Relaxed crystal structures

Ag2Ga2SeS3 (C2), relaxed in r2SCAN:
{"group": "C2", "cell": {"a": 12, "b": 5.767, "c": 5.873, "beta": 118.58}, "sites": [["Ag", "4c", 0.1346, 0, 0.8692], ["Ga", "4c", 0.1262, 0.4839, 0.3805], ["Se", "2a", 0, 0.7119, 0], ["S", "2b", 0, 0.2752, 0.5], ["S", "4c", 0.2483, 0.2328, 0.291]]}

AgGaTe2 (I-42d), relaxed in HSEsol:
{"group": "I-42d", "cell": {"a": 6.282, "c": 12.027}, "sites": [["Ag", "4a", 0, 0, 0], ["Ga", "4b", 0, 0, 0.5], ["Te", "8d", 0.2684, 0.25, 0.125]]}

Rb2AgNbSe4 (Fddd), relaxed in r2SCAN:
{"group": "Fddd", "origin": 2, "cell": {"a": 6.105, "b": 14.117, "c": 24.543}, "sites": [["Rb", "16g", 0.125, 0.125, 0.4442], ["Ag", "8a", 0.125, 0.125, 0.125], ["Nb", "8b", 0.125, 0.125, 0.625], ["Se", "32h", 0.0947, 0.2731, 0.9326]]}

K2AgNbS4 (Fddd), relaxed in r2SCAN:
{"group": "Fddd", "origin": 2, "cell": {"a": 5.919, "b": 13.297, "c": 22.745}, "sites": [["K", "16g", 0.125, 0.125, 0.4442], ["Ag", "8a", 0.125, 0.125, 0.125], ["Nb", "8b", 0.125, 0.125, 0.625], ["S", "32h", 0.0896, 0.2718, 0.9333]]}
